Relaxed structures: Rh3Al on amorphous Al2O3

The learned potential PET-MAD made the oxide and the electrode by melting and quenching. DFT then relaxed the atoms toward forces of 0.1 eV/Å.

A periodic stack of oxide and electrode (Al79O87Rh63), relaxed in r2SCAN:
229
Lattice="10.5 0 0 0 10.5 0 0 0 27.5697" pbc="T T T"
O 8.936 2.058 0.081
O 0.819 6.391 0.267
O 6.375 6.36 0.303
O 8.799 7.999 0.293
Al 1.595 2.687 0.364
O 9.061 5.469 0.423
Al 8.447 9.818 0.43
O 4.405 9.911 0.383
O 3.392 2.235 0.563
Al 4.735 1.045 0.674
O 0.203 3.659 1.009
Al 5.113 5.372 1.037
O 1.841 9.121 1.005
Al 7.385 7.454 1.19
O 0.997 1.16 1.35
O 3.503 5.98 1.384
O 6.96 9.09 1.462
Al 10.479 5.318 1.62
O 8.588 0.308 1.937
Al 9.19 1.998 1.856
O 5.834 1.172 2.05
O 7.859 3.126 2.361
O 5.757 4.604 2.443
O 7.307 6.628 2.737
Al 2.071 9.174 2.728
Al 6.921 10.315 2.737
O 1.175 5.859 2.85
Al 7.72 4.83 2.955
Al 2.852 6.164 2.995
Al 1.024 0.968 3.138
Al 6.451 2.37 3.235
O 9.438 5.239 3.201
O 10.232 2.191 3.317
O 2.735 0.2 3.353
O 0.462 9.706 3.402
O 2.837 7.824 3.63
O 6.036 9.131 3.954
O 7.234 1.016 4.138
O 3.444 4.939 4.102
Al 5.259 4.657 4.163
Al 6.74 7.475 4.168
O 5.093 2.868 4.309
Al 0.153 5.86 4.339
O 7.103 4.309 4.553
O 5.518 6.338 4.888
O 1.434 1.643 4.967
Al 0.082 2.767 4.965
Al 2.665 0.433 5.141
O 0.601 7.395 5.134
O 8.111 7.72 5.138
Al 0.151 9.171 5.056
O 0.856 4.418 5.245
Al 2.514 7.88 5.488
Al 5.391 9.741 5.528
O 4.319 0.66 5.691
Al 2.63 4.625 5.705
O 1.811 9.5 5.747
Al 7.929 0.991 5.784
O 9.056 2.492 5.805
O 9.343 10.086 5.824
Al 4.916 2.326 6.006
O 4.271 8.454 6.015
Al 7.759 3.724 6.111
O 3.001 6.304 6.279
Al 4.752 6.808 6.438
Al 8.189 8.847 6.421
O 6.883 10.06 6.426
O 6.639 2.348 6.495
O 3.639 3.445 6.512
O 8.195 5.087 6.993
O 5.786 6.563 7.803
O 8.549 7.867 7.803
Al 7.668 6.245 8.147
Rh 3.22 2.753 8.741
Rh 4.382 0.25 8.979
Rh 6.041 2.407 9.151
Al 9.337 8.398 9.344
Rh 9.631 0.533 9.49
Rh 1.97 0.736 9.605
Al 8.512 2.76 9.598
Al 5.356 6.509 9.644
Rh 0.468 2.85 9.85
Rh 2.005 4.819 9.861
Al 7.193 0.434 10.046
Rh 9.623 5.177 10.009
Al 3.129 8.717 10.071
Rh 7.03 4.67 10.16
Rh 5.673 8.957 10.23
Rh 4.505 4.182 10.387
Rh 0.879 6.99 10.416
Rh 7.682 7.187 10.565
Rh 0.7 9.398 10.682
Al 4.59 1.45 11.048
Rh 3.352 6.48 11.228
Rh 2.456 2.745 11.559
Rh 8.716 9.572 11.574
Rh 6.909 2.492 11.726
Al 0.33 1.269 11.783
Rh 9.396 3.359 11.954
Rh 2.703 10.497 11.957
Rh 0.74 5.193 12.201
Al 8.183 5.463 12.229
Rh 5.669 5.775 12.258
Rh 4.428 8.596 12.398
Rh 6.391 0.031 12.476
Al 1.784 7.947 12.588
Al 6.87 8.133 12.602
Rh 9.706 7.389 12.846
Rh 4.718 3.343 12.882
Rh 8.676 1.208 13.292
Rh 0.229 9.859 13.397
Rh 4.359 0.864 13.717
Rh 2.421 4.18 13.83
Rh 1.867 1.44 14.045
Rh 3.866 6.671 13.978
Rh 7.436 3.651 14.051
Al 10.483 2.862 14.154
Rh 9.584 5.098 14.281
Rh 8.301 9.256 14.344
Rh 7.27 6.622 14.368
Rh 2.873 9.273 14.413
Rh 1.309 6.53 14.538
Al 6.583 1.385 14.645
Al 5.403 4.828 14.818
Rh 5.614 8.924 14.805
Rh 4.039 2.81 15.402
Rh 9.868 0.611 15.664
Rh 9.522 7.222 15.666
Al 0.77 8.957 15.74
Rh 3.016 5.297 16.082
Rh 9.131 3.117 16.216
Rh 4.774 0.478 16.271
Rh 1.503 3.022 16.261
Rh 5.288 6.781 16.332
Rh 2.182 0.396 16.453
Rh 7.62 5.171 16.536
Al 0.083 5.085 16.608
Rh 7.328 10.434 16.554
Al 7.446 7.944 16.739
Al 3.473 8.556 16.714
Rh 6.464 2.735 16.82
Rh 1.365 7.036 17.307
Rh 9.507 9.226 17.497
Al 5.008 4.575 17.685
Rh 3.672 2.38 17.904
Al 0.649 1.284 18.125
Rh 8.704 1.362 18.068
Rh 5.533 8.856 18.106
Rh 9.251 6.579 18.219
Rh 2.229 4.5 18.373
Rh 3.76 6.743 18.405
Rh 1.343 9.378 18.382
Al 5.934 1.004 18.509
Rh 10.401 3.522 18.573
Al 7.986 3.843 18.62
Rh 6.552 6.351 18.635
Rh 3.552 10.405 18.592
O 2.349 5.684 20.141
O 9.867 7.061 20.202
O 6.1 1.27 20.266
O 7.721 3.744 20.503
O 5.038 3.927 20.591
Al 6.507 4.993 20.815
Al 0.835 6.331 20.823
O 6.938 6.744 20.857
Al 9.559 3.614 20.987
Al 3.633 4.893 21.039
O 7.927 9.224 21.12
Al 8.557 7.639 21.192
Al 6.833 10.492 21.27
Al 6.01 2.598 21.576
O 0.211 4.88 21.701
Al 5.628 7.745 21.693
O 4.249 6.505 21.848
O 5.317 9.532 21.872
O 1.438 7.332 22.185
O 7.204 1.316 22.404
O 2.854 4.045 22.413
O 9.406 2.917 22.58
O 6.333 4.395 22.581
O 4.713 1.887 22.712
O 9.115 7.203 22.85
Al 4.502 0.088 23.022
Al 1.152 4.362 23.114
Al 2.894 6.721 23.161
O 6.415 7.339 23.241
Al 3.082 2.464 23.433
O 2.827 0.465 23.488
Al 8.395 1.935 23.546
Al 5.876 5.677 23.668
Al 0.22 7.237 23.703
O 1.393 2.805 23.916
O 1.448 5.868 24.065
O 3.265 8.296 24.058
O 0.473 9.02 24.232
Al 7.998 7.294 24.279
O 4.266 5.963 24.364
Al 2.126 9.631 24.434
O 9.629 1.033 24.55
O 5.41 0.1 24.56
O 8.046 9.068 24.747
Al 5.481 1.834 24.897
O 7.2 2.2 24.879
O 3.986 2.781 24.975
O 7.078 5.821 25.014
Al 9.618 9.841 25.119
Al 0.26 2.332 25.171
O 9.617 6.996 25.284
Al 4.294 7.449 25.291
Al 6.536 9.62 25.554
O 9.965 3.763 25.659
O 5.67 8.205 25.892
O 2.218 9.84 26.177
O 1.168 1.677 26.518
Al 6.627 5.19 26.553
Al 7.381 1.983 26.723
Al 3.919 3.241 26.704
O 3.22 7.293 26.693
O 7.352 0.119 26.776
O 5.495 1.917 26.793
O 9.973 9.963 26.875
O 7.462 3.776 26.959
O 2.386 4.178 27.033
O 4.959 4.631 27.005
Al 9.795 6.817 27.012
Al 9.255 3.804 27.226
Al 1.044 0.071 27.432
Al 2.435 5.883 27.429
Al 3.144 8.948 27.395

A periodic stack of oxide and electrode (Al79O87Rh63), relaxed in r2SCAN:
229
Lattice="10.5 0 0 0 10.5 0 0 0 26.9883" pbc="T T T"
O 9.755 0.95 0.11
O 6.906 2.454 0.368
O 6.66 7.576 0.443
O 2.305 1.703 0.645
Al 1.982 7.969 0.643
O 2.026 9.829 0.552
O 3.902 8.044 0.812
Al 8.07 1.2 0.902
Al 0.207 10.005 0.939
Al 6.68 4.189 1.146
O 4.873 3.62 1.198
O 0.086 3.193 1.272
Al 1.206 4.67 1.314
O 2.074 6.354 1.423
O 0.392 8.305 1.618
O 10.13 5.46 1.872
Al 2.394 0.646 2.15
O 6.351 5.694 2.203
Al 6.92 7.355 2.214
Al 9.463 3.898 2.422
O 0.645 0.446 2.504
O 8.409 0.788 2.524
O 7.733 3.774 2.478
Al 4.21 8.408 2.504
Al 10.214 7.041 2.62
Al 3.87 3.408 2.66
O 2.365 4.327 2.72
O 5.919 8.705 2.866
O 8.519 7.504 2.966
Al 2.42 6.048 3.113
O 3.433 1.767 3.231
O 3.108 9.616 3.161
Al 9.813 1.118 3.488
O 3.857 6.945 3.514
O 9.84 2.896 3.831
Al 6.708 4.727 3.82
O 0.942 6.611 3.879
O 4.871 4.13 3.966
O 8.791 5.384 4.49
Al 6.123 9.557 4.512
O 5.657 0.727 4.726
O 6.515 6.419 4.663
Al 8.216 7.075 4.773
Al 3.821 1.604 5.041
O 7.231 3.438 5.046
Al 4.868 6.915 5.032
Al 3.021 9.242 4.997
O 9.792 0.398 5.103
Al 8.962 3.786 5.132
O 4.731 8.672 5.231
O 7.605 8.884 5.159
O 2.611 3.159 5.562
Al 6.535 1.961 5.737
Al 4.131 4.078 5.68
Al 0.828 6.897 5.665
O 9.699 7.691 5.659
O 2.868 0.311 5.766
O 1.974 8.177 5.779
Al 9.165 9.397 5.855
O 4.233 5.738 6.109
O 4.929 2.579 6.163
O 9.88 3.192 6.453
O 1.093 5.345 6.47
O 7.808 1.333 6.717
Al 1.178 3.508 6.663
Al 9.625 1.353 6.787
O 0.936 1.635 7.267
O 9.571 10.046 7.426
Al 2.181 0.386 7.489
Rh 5.156 6.509 7.921
Rh 1.899 5.372 8.517
Al 5.561 8.797 8.686
Rh 4.207 0.352 8.804
Rh 3.022 2.833 8.818
Rh 7.013 0.339 8.86
Rh 6.911 4.898 9.046
Rh 7.726 7.605 9.123
Al 5.651 2.538 9.207
Rh 8.259 2.716 9.226
Rh 9.806 4.87 9.242
Al 9.558 9.834 9.187
Rh 3.209 7.583 9.267
Al 4.339 4.884 9.446
Rh 0.303 1.746 9.575
Rh 1.616 9.655 9.593
Al 0.728 7.164 9.833
Al 1.386 3.932 10.452
Rh 5.612 6.909 10.519
Al 2.98 0.923 10.783
Rh 8.542 0.828 11.011
Al 8.075 5.859 11.02
Rh 4.188 9.187 10.975
Al 7.01 9.201 10.963
Rh 5.69 0.941 11.11
Rh 3.998 3.173 11.232
Rh 2.896 5.775 11.194
Rh 9.476 8.38 11.258
Rh 9.558 3.261 11.439
Rh 6.768 3.41 11.448
Al 0.346 0.022 11.602
Rh 0.002 5.769 11.762
Rh 1.758 8.11 11.979
Rh 1.47 2.18 12.172
Al 5.297 5.252 12.382
Rh 4.319 7.466 12.841
Rh 7.065 7.402 12.87
Rh 2.617 10.294 13.049
Al 7.144 1.651 13.232
Rh 5.515 9.806 13.15
Rh 4.456 1.707 13.303
Rh 8.278 4.692 13.333
Rh 8.19 9.825 13.274
Rh 3.026 4.063 13.431
Rh 9.759 1.509 13.557
Al 1.81 6.229 13.575
Al 9.479 6.969 13.632
Rh 0.317 4.009 13.684
Rh 0.126 9.284 13.751
Rh 5.815 3.694 14.139
Al 1.973 1.821 14.596
Rh 2.851 8.22 14.742
Rh 4.181 5.823 15.004
Al 6.973 6.016 15.062
Rh 5.566 8.139 15.071
Rh 4.024 0.11 15.237
Rh 8.333 8.129 15.448
Rh 6.838 10.459 15.405
Rh 7.917 2.568 15.451
Rh 0.579 7.362 15.564
Al 9.354 0.174 15.743
Rh 3.753 3.137 15.739
Rh 9.49 4.936 15.741
Rh 1.627 4.912 15.815
Rh 0.005 2.559 15.932
Rh 1.388 10.116 15.859
Rh 5.936 4.437 16.692
Rh 5.628 1.713 16.796
Rh 2.995 7.793 17.17
Rh 5.444 6.949 17.324
Rh 5.117 9.572 17.261
Rh 3.034 1.012 17.399
Rh 3.57 5.159 17.516
Rh 7.92 6.013 17.465
Rh 9.797 8.792 17.549
Rh 7.789 0.37 17.745
Al 0.146 6.224 17.666
Rh 1.987 3.19 17.753
Rh 10.44 0.974 17.916
Rh 7.678 3.168 18.015
Rh 10.08 3.831 18.191
Al 7.357 8.396 18.151
Al 1.622 9.503 18.266
Al 5.276 3.33 18.822
Al 3.244 0.551 19.761
O 4.662 1.903 19.973
O 7.615 8.439 19.995
O 1.973 9.738 20.049
O 7.446 0.749 20.058
Al 8.762 2.214 20.258
O 9.914 0.756 20.411
O 10.089 3.468 20.353
O 4.758 4.264 20.363
Al 8.577 9.898 20.559
O 4.587 10.033 20.641
O 2.261 1.83 20.733
Al 5.841 0.814 20.755
Al 3.631 2.998 21.017
O 5.397 7.132 21.068
Al 7.244 7.118 21.055
Al 0.638 10.174 21.074
Al 1.041 3.074 21.189
O 9.974 8.86 21.302
O 7.188 5.321 21.4
O 2.322 4.298 21.482
Al 5.396 5.412 21.46
Al 4.518 8.577 21.614
O 8.296 2.582 22.079
O 8.137 10.149 22.313
O 6.025 1.429 22.36
Al 8.12 4.286 22.539
O 7.845 7.518 22.645
O 3.104 8.554 22.706
O 3.935 2.895 22.785
O 1.047 10.481 22.801
O 0.685 2.734 22.946
Al 9.136 8.744 22.928
Al 3.148 4.444 23.035
O 5.495 8.965 23.049
O 4.689 5.354 23.115
Al 7.702 1.15 23.163
O 9.513 4.913 23.442
Al 1.648 9 23.583
Al 5.068 1.941 23.818
O 0.136 8.132 23.825
Al 0.443 1.256 23.883
Al 6.772 8.168 23.936
Al 0.416 4.089 24.036
O 7.196 4.337 24.098
Al 4.102 9.454 24.126
O 1.982 4.949 24.232
O 9.267 0.884 24.302
O 3.995 0.68 24.387
O 6.591 1.139 24.658
Al 5.58 5.025 24.724
O 8.177 8.951 24.655
O 6.405 6.743 24.98
O 2.538 9.376 25.053
O 4.982 3.332 25.223
Al 8.658 4.601 25.203
O 1.374 1.439 25.357
O 10.078 3.533 25.51
Al 10.421 7.634 25.512
O 5.269 8.981 25.502
O 9.2 6.378 25.716
Al 8.908 10.288 25.714
Al 5.981 0.075 25.941
Al 2.484 5.569 25.877
O 4.228 6 25.853
O 1.51 7.072 26.078
Al 2.759 0.493 26.159
Al 7.596 6.655 26.31
O 10.112 9.135 26.36
Al 5.03 7.512 26.518
O 7.397 4.924 26.634
O 1.846 4.211 26.74
O 4.629 0.844 26.816
Al 0.758 2.464 26.783
Al 5.164 2.526 26.824
O 7.475 10.376 26.838

A periodic stack of oxide and electrode (Al79O87Rh63), relaxed in r2SCAN:
229
Lattice="10.5 0 0 0 10.5 0 0 0 27.7453" pbc="T T T"
O 8.542 8.061 0.035
O 0.23 10.078 0.179
O 5.926 7.144 0.345
O 6.182 10.269 0.394
O 8.344 1.489 0.456
Al 6.833 8.598 0.645
Al 6.709 5.622 0.66
Al 9.626 6.843 0.829
Al 9.833 0.753 0.993
Al 3.712 5.705 1.274
Al 2.43 1.094 1.46
O 5.327 4.812 1.527
Al 2.069 8.317 1.52
O 8.197 6.058 1.654
Al 7.223 0.604 1.784
O 0.625 7.194 1.797
O 0.701 1.49 1.966
O 3.346 2.38 2.08
O 2.428 4.887 2.168
O 3.439 7.309 2.217
O 7.007 9.216 2.349
O 2.452 9.956 2.252
O 6.322 1.926 2.447
O 8.965 0.358 2.538
Al 5.679 3.486 2.798
Al 1.184 5.788 3.077
Al 2.763 3.405 3.323
Al 8.309 5.605 3.337
O 10.022 5.158 3.411
Al 10.303 0.967 3.47
O 7.113 4.3 3.723
Al 6.881 8.547 3.932
O 4.365 3.948 3.964
Al 2.453 10.395 3.998
O 8.113 7.218 4.123
Al 3.652 7.446 4.062
O 1.788 7.007 4.266
O 5.494 7.501 4.304
O 1.579 4.261 4.361
O 0.703 10.203 4.401
O 2.731 1.569 4.475
O 9.882 2.319 4.457
O 3.453 9.15 4.718
Al 10.399 4.013 4.807
O 6.872 9.811 5.266
Al 7.27 4.014 5.516
Al 4.239 4.576 5.593
O 8.769 5.065 5.601
O 3.799 6.305 5.604
O 5.395 2.032 5.663
Al 8.66 6.854 5.771
Al 6.738 1.032 6.006
Al 3.69 1.819 5.965
Al 5.521 6.825 6.011
Al 1.342 7.1 5.974
O 10.121 7.798 5.96
Al 0.255 9.518 6.031
O 7.894 2.423 6.128
O 5.907 5.007 6.132
Al 9.633 1.968 6.245
O 0.19 3.347 6.523
O 3.205 3.493 6.53
Al 3.458 9.314 6.543
O 7.211 7.398 6.617
O 1.784 8.706 6.646
O 9.852 0.324 6.659
O 3.436 0.45 6.964
O 4.921 8.365 6.955
Al 6.596 9.04 6.984
O 1.329 5.808 7.137
Al 1.64 3.991 7.315
O 6.922 0.174 7.563
Al 1.045 6.139 8.97
Al 7.245 0.096 9.312
Rh 5.337 8.564 9.394
Rh 1.179 9.105 9.449
Rh 1.408 1.139 9.591
Rh 1.478 3.737 9.652
Al 7.34 6.908 9.859
Rh 9.695 7.568 9.998
Rh 9.6 10.437 10.182
Rh 9.612 4.857 10.335
Rh 2.894 7.465 10.274
Al 3.282 10.232 10.409
Rh 7.678 2.196 10.53
Al 5.351 3.027 10.517
Al 10.089 2.391 10.586
Rh 5.099 6.304 10.851
Rh 5.504 0.56 10.959
Rh 7.062 4.742 11.044
Al 2.963 4.974 11.027
Rh 3.175 2.318 11.207
Rh 7.357 8.998 11.215
Rh 0.861 6.369 11.666
Rh 4.668 8.66 11.905
Al 9.721 8.846 12.133
Rh 1.711 8.918 12.107
Al 1.234 0.891 12.237
Rh 0.998 3.764 12.281
Rh 8.724 6.393 12.288
Rh 8.834 3.519 12.53
Rh 8.664 0.742 12.605
Rh 4.72 4.27 12.587
Rh 3.219 6.727 12.846
Rh 6.448 2.259 12.924
Al 6.327 7.1 12.941
Rh 3.568 0.275 13.059
Al 6.298 10.237 13.13
Rh 2.874 2.837 13.815
Rh 7.058 4.942 13.825
Al 10.147 5.021 13.98
Rh 8.066 8.655 13.964
Rh 0.041 2.141 14.065
Rh 0.355 7.419 14.057
Rh 0.116 10.018 14.22
Rh 2.505 8.75 14.546
Rh 5.139 8.632 14.608
Rh 4.725 5.91 14.661
Rh 2.006 5.246 14.835
Al 8.264 2.957 14.925
Rh 5.365 3.381 14.963
Al 8.148 0.327 15.079
Rh 5.257 0.861 15.116
Rh 2.259 0.755 15.264
Rh 8.579 6.51 15.312
Al 1.328 2.989 15.929
Al 6.238 7.095 16.298
Rh 9.188 8.871 16.344
Rh 9.906 4.318 16.385
Rh 3.133 7.137 16.366
Rh 10.195 1.02 16.486
Rh 7.166 4.609 16.476
Rh 3.617 2.717 16.552
Rh 0.451 6.767 16.598
Rh 3.844 9.634 16.599
Rh 6.496 9.72 16.68
Rh 1.234 9.282 16.832
Rh 7.228 1.802 16.903
Rh 4.628 5.064 17.097
Rh 2.017 4.83 17.486
Al 8.737 6.238 17.833
Rh 2.08 1.098 17.866
Rh 4.867 1.01 17.974
Al 8.625 0.107 18.094
Rh 0.467 2.903 18.421
Al 5.901 3.261 18.428
Rh 4.813 7.746 18.373
Rh 8.486 3.679 18.472
Rh 7.434 8.224 18.488
Rh 2.087 7.276 18.742
Rh 10.157 8.162 18.674
Rh 6.507 5.656 18.876
Rh 3.488 3.153 19.026
Al 2.926 9.552 18.955
Rh 0.112 5.455 19.142
Al 3.794 5.617 19.384
O 8.933 0.51 19.809
Al 8.301 9.381 20.515
Al 7.997 1.609 20.833
O 10.102 8.863 20.787
O 2.571 9.716 20.839
O 6.776 5.544 20.941
O 6.778 2.89 21.064
O 9.601 5.526 21.139
O 4.687 0.811 21.188
O 1.133 1.25 21.243
O 3.562 5.811 21.167
Al 3.287 7.731 21.151
Al 8.107 4.395 21.325
O 5.107 8.308 21.265
O 3.454 2.979 21.447
Al 0.848 9.961 21.363
O 7.245 0.048 21.459
Al 2.938 1.084 21.482
O 9.176 2.793 21.485
Al 9.635 7.257 21.516
Al 5.196 2.46 21.632
Al 6.41 7.096 21.597
O 7.974 7.941 21.654
Al 5.614 9.95 21.799
Al 0.302 2.572 22.09
Al 2.819 4.519 22.151
O 1.069 4.19 22.383
O 2.863 7.599 22.909
O 0.035 6.982 23.043
O 8.328 4.894 23.123
O 0.658 9.654 23.057
Al 10.179 5.229 23.165
O 2.891 0.848 23.274
O 5.92 6.704 23.284
O 5.307 2.338 23.386
O 5.309 9.946 23.493
O 0.287 1.955 23.726
O 3.701 4.88 23.686
Al 4.135 6.666 23.782
Al 1.378 0.404 24.148
Al 1.125 8.078 24.09
Al 4.424 0.939 24.229
Al 7.105 5.658 24.203
Al 4.784 3.634 24.525
O 10.476 4.692 24.886
O 6.063 4.607 25.036
Al 5.546 9.07 25.033
O 1.995 9.412 25.078
O 3.753 2.414 25.27
Al 0.168 2.803 25.315
O 1.835 6.716 25.284
O 4.425 7.643 25.282
O 8.264 6.306 25.408
O 7.143 8.825 25.546
O 10.242 8.483 25.554
O 4.752 10.487 25.741
O 1.124 1.189 25.819
Al 8.589 8.011 25.951
O 9.07 3.033 26.061
Al 9.036 4.887 26.235
Al 2.517 2.127 26.432
Al 1.32 5.348 26.35
Al 3.069 7.391 26.393
O 1.508 3.568 26.463
Al 0.965 9.42 26.529
O 6.023 2.241 26.868
Al 7.64 2.71 27.118
Al 5.107 0.842 27.226
O 10.273 5.736 27.293
O 7.654 4.496 27.425
O 2.991 5.888 27.376
O 2.263 8.496 27.515
O 3.271 1.085 27.635

A periodic stack of oxide and electrode (Al79O87Rh63), relaxed in r2SCAN:
229
Lattice="10.5 0 0 0 10.5 0 0 0 26.9397" pbc="T T T"
O 8.909 5.597 0.04
O 8.24 0.114 0.295
O 8.04 2.719 0.46
Al 4.911 4.907 0.522
O 5.303 3.114 0.688
Al 7.67 6.778 0.71
O 5.905 6.295 0.765
O 3.182 5.103 0.985
O 4.569 0.469 1.099
O 3.804 8.268 1.141
O 0.694 6.112 1.331
Al 2.178 7.312 1.272
Al 2.931 9.92 1.26
Al 0.749 1.882 1.374
Al 6.851 2.937 1.679
O 7.081 8.255 1.718
O 1.608 3.28 1.866
O 1.484 8.898 1.877
Al 8.464 0.494 1.974
O 2.131 0.883 1.987
Al 5.356 7.794 1.998
O 9.865 1.566 2.431
O 8.403 6.354 2.402
O 6.92 1.272 2.485
Al 2.146 4.872 2.539
Al 5.349 0.492 2.705
O 9.18 9.555 2.658
O 6.624 4.222 2.764
Al 10.114 6.035 2.782
O 2.599 6.612 2.921
Al 2.724 2.231 3.129
Al 8.306 8.061 3.086
O 5.311 9.319 3.195
Al 0.365 9.039 3.256
O 3.349 3.89 3.502
O 5.21 6.736 3.487
O 0.609 4.914 3.711
O 10.085 7.535 3.704
O 4.26 1.401 3.761
Al 6.475 5.49 3.928
Al 10.387 1.298 4.093
O 1.474 2.015 4.399
Al 3.428 7.058 4.44
O 0.397 10.185 4.568
O 7.529 8.114 4.722
Al 5.925 8.919 4.845
O 8.88 1.052 4.985
Al 3.901 4.275 5.128
O 2.061 8.224 5.055
O 7.87 5.484 5.168
O 5.515 4.839 5.328
Al 1.02 5.015 5.436
O 2.77 5.611 5.435
O 6.058 0.075 5.498
Al 4.737 1.395 5.551
O 4.478 8.191 5.581
O 6.204 2.462 5.853
O 3.559 2.806 6.035
Al 8.639 7.02 6.007
Al 7.464 1.249 6.053
Al 9.762 10.336 6.123
Al 1.942 1.929 6.152
Al 6.993 4.116 6.161
O 0.017 6.241 6.18
O 3.258 0.378 6.259
Al 0.854 7.775 6.321
Al 3.12 9.105 6.257
O 0.929 3.549 6.401
O 9.819 8.602 6.374
O 8.456 3.001 6.713
O 0.394 1.127 6.818
O 8.239 0.087 7.222
Al 10.116 2.817 7.389
O 2.11 8.309 7.546
Rh 3.646 3.556 8.308
Rh 7.735 6.883 8.36
Rh 7.862 4.227 8.513
Al 7.638 9.396 8.513
Rh 3.74 0.993 8.568
Rh 1.145 1.266 9.01
Al 5.592 4.961 8.964
Rh 8.28 1.347 9.304
Rh 5.86 2.365 9.279
Al 2.467 7.871 9.27
Rh 5.596 7.542 9.437
Al 9.657 5.657 9.632
Rh 5.501 10.133 9.666
Rh 10.111 3.249 9.763
Al 1.833 4.194 9.788
Rh 3.648 5.862 10.159
Rh 9.146 8.075 10.196
Al 10.017 0.022 10.326
Rh 3.713 2.513 10.679
Al 2.811 0.208 10.752
Rh 7.356 5.857 10.842
Al 7.785 3.389 10.873
Rh 1.059 6.381 10.939
Rh 1.192 8.986 11.138
Rh 3.955 8.497 11.24
Al 7.109 0.613 11.327
Rh 1.312 2.224 11.458
Rh 5.506 3.963 11.517
Rh 6.759 8.577 11.521
Rh 9.196 1.785 12.033
Al 5.196 6.407 12.021
Rh 10.268 4.363 12.157
Rh 2.58 4.473 12.202
Rh 4.827 0.423 12.259
Al 9.061 6.711 12.359
Rh 9.214 9.453 12.462
Al 0.782 0.337 12.868
Rh 6.36 2.3 13.29
Rh 8 4.36 13.3
Rh 0.567 7.669 13.301
Rh 3.103 6.793 13.397
Rh 3.25 2.292 13.474
Al 5.08 8.703 13.616
Rh 2.652 9.473 13.6
Rh 6.959 6.772 13.799
Rh 7.089 10.237 13.813
Rh 0.496 2.583 13.946
Rh 5.045 4.619 13.915
Rh 1.112 5.187 14.199
Al 8.734 1.691 14.413
Rh 4.861 0.732 14.831
Al 8.525 8.488 14.817
Rh 9.395 6.214 14.952
Rh 0.137 9.801 14.956
Al 2.303 0.79 15.406
Rh 4.936 6.942 15.472
Rh 1.657 7.714 15.539
Al 6.9 4.646 15.576
Al 3.243 5.258 15.573
Rh 9.35 3.729 15.823
Rh 1.881 3.227 15.946
Rh 6.857 2.112 15.957
Rh 3.711 9.182 16.115
Rh 6.223 9.255 16.149
Rh 4.463 3.03 16.162
Rh 8.391 0.02 16.283
Rh 0.037 1.458 16.48
Rh 7.365 6.899 16.56
Rh 0.877 5.625 16.776
Rh 9.899 8.022 17.027
Rh 1.5 9.662 17.272
Rh 4.909 0.614 17.386
Rh 5.312 5.245 17.518
Rh 3.133 6.951 17.513
Al 9.135 5.609 17.739
Rh 2.552 1.606 17.862
Rh 7.448 3.769 17.872
Rh 0.325 3.432 18.049
Rh 2.877 4.374 17.973
Al 5.414 7.791 18.002
Al 9.842 10.43 18.257
Rh 7.165 1.196 18.37
Rh 7.668 9.018 18.363
Rh 4.986 2.855 18.615
O 9.412 6.024 19.47
Al 9.876 7.758 19.567
O 2.783 0.422 19.945
O 10.365 0.388 19.945
Al 1.357 9.969 20.295
O 0.996 8.188 20.384
O 7.833 1.686 20.478
O 8.565 8.471 20.514
Al 3.662 1.746 20.66
Al 9.319 4.84 20.732
O 10.242 3.252 20.834
O 7.566 4.421 20.846
Al 9.506 1.599 20.853
O 5.096 2.942 20.866
Al 6.816 2.878 21.23
O 6.143 7.241 21.209
O 2.706 3.137 21.331
O 0.825 5.655 21.27
Al 1.981 7.065 21.524
Al 1.229 3.966 21.577
O 3.388 5.786 21.732
O 3.464 8.241 21.705
Al 7.33 8.499 21.754
Al 4.161 4.173 21.877
Al 7.225 5.902 22.04
O 1.517 10.252 22.124
Al 4.682 6.95 22.211
O 4.104 0.846 22.323
O 9.014 5.665 22.276
O 5.704 5.074 22.495
Al 3.222 9.803 22.467
O 6.914 9.984 22.464
O 9.489 0.992 22.561
O 6.686 2.161 22.945
Al 7.786 0.75 23.178
Al 0.042 5.916 23.15
O 7.488 7.411 23.22
O 0.788 4.235 23.258
O 1.232 7.297 23.258
Al 0.457 0.402 23.36
Al 4.988 1.853 23.527
O 4.306 3.469 23.562
O 4.936 6.836 24.04
O 3.212 9.2 24.147
O 1.118 1.784 24.292
Al 5.18 4.997 24.302
Al 0.387 3.374 24.699
Al 6.582 7.346 24.745
Al 1.638 8.314 24.713
O 9.881 5.86 24.793
O 0.699 9.859 24.773
O 8.105 0.492 24.903
O 6.851 5.349 24.991
O 9.163 3.183 25.092
O 4.839 1.082 25.171
Al 8.494 4.857 25.426
O 5.862 9.088 25.427
Al 4.288 9.837 25.384
Al 1.537 0.826 25.766
O 4.244 4.69 25.799
O 1.075 4.389 26.016
Al 7.52 9.598 26.004
O 7.809 7.827 26.073
Al 8.782 1.663 26.229
O 1.487 7.332 26.223
O 2.777 2.3 26.437
O 2.786 10.183 26.411
Al 2.692 4.078 26.525
Al 0.196 5.982 26.465
O 0.136 1.424 26.729
Al 4.425 1.776 26.822
